Relaxed crystal structures

Al16SiAs15 (I-43m), relaxed in r2SCAN:
{"group": "I-43m", "cell": {"a": 11.365}, "sites": [["Si", "2a", 0, 0, 0], ["As", "6b", 0, 0.5, 0.5], ["As", "24g", 0.2504, 0.2504, 0.0003], ["Al", "8c", 0.1237, 0.1237, 0.1237], ["Al", "24g", 0.3753, 0.3753, 0.1255]]}

Al16SiSb15 (I-43m), relaxed in r2SCAN:
{"group": "I-43m", "cell": {"a": 12.292}, "sites": [["Si", "2a", 0, 0, 0], ["Sb", "6b", 0, 0.5, 0.5], ["Sb", "24g", 0.2479, 0.2479, 0.0013], ["Al", "8c", 0.1154, 0.1154, 0.1154], ["Al", "24g", 0.374, 0.374, 0.1256]]}

Al16Sb15Te (I-43m), relaxed in r2SCAN:
{"group": "I-43m", "cell": {"a": 12.358}, "sites": [["Te", "2a", 0, 0, 0], ["Sb", "6b", 0, 0.5, 0.5], ["Sb", "24g", 0.2502, 0.2502, -0.0013], ["Al", "8c", 0.1294, 0.1294, 0.1294], ["Al", "24g", 0.3749, 0.3749, 0.1245]]}

Al8SiSb6Te (F-43m), relaxed in r2SCAN:
{"group": "F-43m", "cell": {"a": 12.244}, "sites": [["Si", "4a", 0, 0, 0], ["Te", "4b", 0.5, 0.5, 0.5], ["Sb", "24g", 0.0055, 0.25, 0.25], ["Al", "16e", 0.1153, 0.1153, 0.1153], ["Al", "16e", 0.631, 0.631, 0.631]]}

BeAl31As32 (P-43m), relaxed in r2SCAN:
{"group": "P-43m", "cell": {"a": 11.327}, "sites": [["Be", "1a", 0, 0, 0], ["Al", "1b", 0.5, 0.5, 0.5], ["Al", "3c", 0, 0.5, 0.5], ["Al", "3d", 0.5, 0, 0], ["Al", "12i", 0.2466, 0.2466, 0.0019], ["Al", "12i", 0.2496, 0.2496, 0.4999], ["As", "4e", 0.1174, 0.1174, 0.1174], ["As", "4e", 0.6251, 0.6251, 0.6251], ["As", "12i", 0.3741, 0.3741, 0.1245], ["As", "12i", 0.1249, 0.1249, 0.6257]]}

AlSi2As (P3m1), relaxed in r2SCAN:
{"group": "P3m1", "cell": {"a": 3.931, "c": 38.563}, "sites": [["Al", "1a", 0, 0, 0], ["As", "1b", "1/3", "2/3", 0.023], ["Al", "1b", "1/3", "2/3", 0.086], ["As", "1c", "2/3", "1/3", 0.1088], ["Al", "1c", "2/3", "1/3", 0.1718], ["As", "1a", 0, 0, 0.1947], ["Al", "1a", 0, 0, 0.2577], ["As", "1b", "1/3", "2/3", 0.2805], ["Al", "1b", "1/3", "2/3", 0.3435], ["As", "1c", "2/3", "1/3", 0.3664], ["Al", "1c", "2/3", "1/3", 0.4294], ["As", "1a", 0, 0, 0.4519], ["Si", "1a", 0, 0, 0.5138], ["Si", "1b", "1/3", "2/3", 0.5325], ["Si", "1b", "1/3", "2/3", 0.5936], ["Si", "1c", "2/3", "1/3", 0.613], ["Si", "1c", "2/3", "1/3", 0.6742], ["Si", "1a", 0, 0, 0.6937], ["Si", "1a", 0, 0, 0.755], ["Si", "1b", "1/3", "2/3", 0.7745], ["Si", "1b", "1/3", "2/3", 0.8358], ["Si", "1c", "2/3", "1/3", 0.8552], ["Si", "1c", "2/3", "1/3", 0.9165], ["Si", "1a", 0, 0, 0.9359]]}

Al3Si5As3 (R3m), relaxed in r2SCAN:
{"group": "R3m", "cell": {"a": 3.938, "c": 106.312}, "sites": [["Al", "3a", 0, 0, 0], ["As", "3a", 0, 0, 0.3416], ["Al", "3a", 0, 0, 0.3645], ["As", "3a", 0, 0, 0.7061], ["Al", "3a", 0, 0, 0.7289], ["As", "3a", 0, 0, 0.0705], ["Al", "3a", 0, 0, 0.0934], ["As", "3a", 0, 0, 0.435], ["Al", "3a", 0, 0, 0.4578], ["As", "3a", 0, 0, 0.7994], ["Al", "3a", 0, 0, 0.8223], ["As", "3a", 0, 0, 0.1638], ["Si", "3a", 0, 0, 0.1862], ["Si", "3a", 0, 0, 0.5264], ["Si", "3a", 0, 0, 0.5486], ["Si", "3a", 0, 0, 0.889], ["Si", "3a", 0, 0, 0.9112], ["Si", "3a", 0, 0, 0.2516], ["Si", "3a", 0, 0, 0.2738], ["Si", "3a", 0, 0, 0.6142], ["Si", "3a", 0, 0, 0.6364], ["Si", "3a", 0, 0, 0.9768]]}

AlSi2As (R3m), relaxed in r2SCAN:
{"group": "R3m", "cell": {"a": 3.931, "c": 134.911}, "sites": [["Al", "3a", 0, 0, 0], ["As", "3a", 0, 0, 0.3399], ["Al", "3a", 0, 0, 0.3579], ["As", "3a", 0, 0, 0.6977], ["Al", "3a", 0, 0, 0.7158], ["As", "3a", 0, 0, 0.0556], ["Al", "3a", 0, 0, 0.0737], ["As", "3a", 0, 0, 0.4135], ["Al", "3a", 0, 0, 0.4315], ["As", "3a", 0, 0, 0.7714], ["Al", "3a", 0, 0, 0.7894], ["As", "3a", 0, 0, 0.1292], ["Al", "3a", 0, 0, 0.1473], ["As", "3a", 0, 0, 0.487], ["Si", "3a", 0, 0, 0.5047], ["Si", "3a", 0, 0, 0.8433], ["Si", "3a", 0, 0, 0.8608], ["Si", "3a", 0, 0, 0.1996], ["Si", "3a", 0, 0, 0.2171], ["Si", "3a", 0, 0, 0.556], ["Si", "3a", 0, 0, 0.5735], ["Si", "3a", 0, 0, 0.9125], ["Si", "3a", 0, 0, 0.93], ["Si", "3a", 0, 0, 0.2689], ["Si", "3a", 0, 0, 0.2864], ["Si", "3a", 0, 0, 0.6253], ["Si", "3a", 0, 0, 0.6428], ["Si", "3a", 0, 0, 0.9817]]}

Al10Si21As9 (P-4m2), relaxed in r2SCAN:
{"group": "P-4m2", "cell": {"a": 3.91, "c": 56.24}, "sites": [["As", "1a", 0, 0, 0], ["Al", "2g", 0, 0.5, 0.0259], ["As", "2f", 0.5, 0.5, 0.0517], ["Al", "2g", 0, 0.5, 0.9224], ["As", "2e", 0, 0, 0.1034], ["Al", "2g", 0, 0.5, 0.1293], ["As", "2f", 0.5, 0.5, 0.1551], ["Al", "2g", 0, 0.5, 0.819], ["As", "2e", 0, 0, 0.207], ["Al", "2g", 0, 0.5, 0.2329], ["Si", "2f", 0.5, 0.5, 0.2608], ["Si", "2g", 0, 0.5, 0.7156], ["Si", "2e", 0, 0, 0.3087], ["Si", "2g", 0, 0.5, 0.3325], ["Si", "2f", 0.5, 0.5, 0.3565], ["Si", "2g", 0, 0.5, 0.6196], ["Si", "2e", 0, 0, 0.4043], ["Si", "2g", 0, 0.5, 0.4282], ["Si", "2f", 0.5, 0.5, 0.4522], ["Si", "2g", 0, 0.5, 0.5239], ["Si", "1d", 0, 0, 0.5]]}

Al8Si15As9 (P-4m2), relaxed in r2SCAN:
{"group": "P-4m2", "cell": {"a": 3.941, "c": 44.325}, "sites": [["As", "1a", 0, 0, 0], ["Al", "2g", 0, 0.5, 0.0325], ["As", "2f", 0.5, 0.5, 0.0651], ["Al", "2g", 0, 0.5, 0.9024], ["As", "2e", 0, 0, 0.1303], ["Al", "2g", 0, 0.5, 0.1627], ["As", "2f", 0.5, 0.5, 0.1955], ["Al", "2g", 0, 0.5, 0.7725], ["As", "2e", 0, 0, 0.2605], ["Si", "2g", 0, 0.5, 0.2915], ["Si", "2f", 0.5, 0.5, 0.3205], ["Si", "2g", 0, 0.5, 0.6498], ["Si", "2e", 0, 0, 0.38], ["Si", "2g", 0, 0.5, 0.4099], ["Si", "2f", 0.5, 0.5, 0.4399], ["Si", "2g", 0, 0.5, 0.53], ["Si", "1d", 0, 0, 0.5]]}

AlAs (F-43m), relaxed in PBEsol:
{"group": "F-43m", "cell": {"a": 5.675}, "sites": [["Al", "4a", 0, 0, 0], ["As", "4c", 0.25, 0.25, 0.25]]}

Al8Si15As9 (P3m1), relaxed in r2SCAN:
{"group": "P3m1", "cell": {"a": 3.921, "c": 104.214}, "sites": [["As", "1a", 0, 0, 0], ["Si", "1b", "1/3", "2/3", 0.0096], ["Si", "1b", "1/3", "2/3", 0.0321], ["Si", "1c", "2/3", "1/3", 0.0393], ["Si", "1c", "2/3", "1/3", 0.062], ["Si", "1a", 0, 0, 0.0693], ["Si", "1a", 0, 0, 0.0919], ["Si", "1b", "1/3", "2/3", 0.0992], ["Si", "1b", "1/3", "2/3", 0.1219], ["Si", "1c", "2/3", "1/3", 0.1292], ["Si", "1c", "2/3", "1/3", 0.1518], ["Si", "1a", 0, 0, 0.1591], ["Si", "1a", 0, 0, 0.1818], ["Si", "1b", "1/3", "2/3", 0.189], ["Si", "1b", "1/3", "2/3", 0.2117], ["Si", "1c", "2/3", "1/3", 0.2188], ["Al", "1c", "2/3", "1/3", 0.2426], ["As", "1a", 0, 0, 0.251], ["Al", "1a", 0, 0, 0.2745], ["As", "1b", "1/3", "2/3", 0.2828], ["Al", "1b", "1/3", "2/3", 0.3063], ["As", "1c", "2/3", "1/3", 0.3146], ["Al", "1c", "2/3", "1/3", 0.3381], ["As", "1a", 0, 0, 0.3465], ["Al", "1a", 0, 0, 0.3699], ["As", "1b", "1/3", "2/3", 0.3783], ["Al", "1b", "1/3", "2/3", 0.4017], ["As", "1c", "2/3", "1/3", 0.4101], ["Al", "1c", "2/3", "1/3", 0.4335], ["As", "1a", 0, 0, 0.4419], ["Al", "1a", 0, 0, 0.4654], ["As", "1b", "1/3", "2/3", 0.4737], ["Al", "1b", "1/3", "2/3", 0.4972], ["As", "1c", "2/3", "1/3", 0.5056], ["Al", "1c", "2/3", "1/3", 0.529], ["As", "1a", 0, 0, 0.5374], ["Al", "1a", 0, 0, 0.5608], ["As", "1b", "1/3", "2/3", 0.5692], ["Al", "1b", "1/3", "2/3", 0.5926], ["As", "1c", "2/3", "1/3", 0.601], ["Al", "1c", "2/3", "1/3", 0.6245], ["As", "1a", 0, 0, 0.6328], ["Al", "1a", 0, 0, 0.6563], ["As", "1b", "1/3", "2/3", 0.6647], ["Al", "1b", "1/3", "2/3", 0.6881], ["As", "1c", "2/3", "1/3", 0.6965], ["Al", "1c", "2/3", "1/3", 0.7199], ["As", "1a", 0, 0, 0.7281], ["Si", "1a", 0, 0, 0.7511], ["Si", "1b", "1/3", "2/3", 0.7579], ["Si", "1b", "1/3", "2/3", 0.7805], ["Si", "1c", "2/3", "1/3", 0.7876], ["Si", "1c", "2/3", "1/3", 0.8102], ["Si", "1a", 0, 0, 0.8175], ["Si", "1a", 0, 0, 0.8401], ["Si", "1b", "1/3", "2/3", 0.8474], ["Si", "1b", "1/3", "2/3", 0.87], ["Si", "1c", "2/3", "1/3", 0.8773], ["Si", "1c", "2/3", "1/3", 0.9], ["Si", "1a", 0, 0, 0.9072], ["Si", "1a", 0, 0, 0.9299], ["Si", "1b", "1/3", "2/3", 0.9371], ["Si", "1b", "1/3", "2/3", 0.9596], ["As", "1c", "2/3", "1/3", 0.9693]]}

Al8Si15As9 (P-4m2), relaxed in r2SCAN:
{"group": "P-4m2", "cell": {"a": 3.942, "c": 88.621}, "sites": [["As", "1a", 0, 0, 0], ["Al", "2g", 0, 0.5, 0.0163], ["As", "2f", 0.5, 0.5, 0.0326], ["Al", "2g", 0, 0.5, 0.9511], ["As", "2e", 0, 0, 0.0652], ["Al", "2g", 0, 0.5, 0.0814], ["As", "2f", 0.5, 0.5, 0.0977], ["Al", "2g", 0, 0.5, 0.886], ["As", "2e", 0, 0, 0.1303], ["Al", "2g", 0, 0.5, 0.1466], ["As", "2f", 0.5, 0.5, 0.1629], ["Al", "2g", 0, 0.5, 0.8209], ["As", "2e", 0, 0, 0.1955], ["Al", "2g", 0, 0.5, 0.2117], ["As", "2f", 0.5, 0.5, 0.2281], ["Al", "2g", 0, 0.5, 0.7559], ["As", "2e", 0, 0, 0.2606], ["Si", "2g", 0, 0.5, 0.2761], ["Si", "2f", 0.5, 0.5, 0.2906], ["Si", "2g", 0, 0.5, 0.6946], ["Si", "2e", 0, 0, 0.3203], ["Si", "2g", 0, 0.5, 0.3353], ["Si", "2f", 0.5, 0.5, 0.3503], ["Si", "2g", 0, 0.5, 0.6347], ["Si", "2e", 0, 0, 0.3803], ["Si", "2g", 0, 0.5, 0.3954], ["Si", "2f", 0.5, 0.5, 0.4104], ["Si", "2g", 0, 0.5, 0.5746], ["Si", "2e", 0, 0, 0.4404], ["Si", "2g", 0, 0.5, 0.4554], ["Si", "2f", 0.5, 0.5, 0.4703], ["Si", "2g", 0, 0.5, 0.5154], ["As", "1d", 0, 0, 0.5]]}
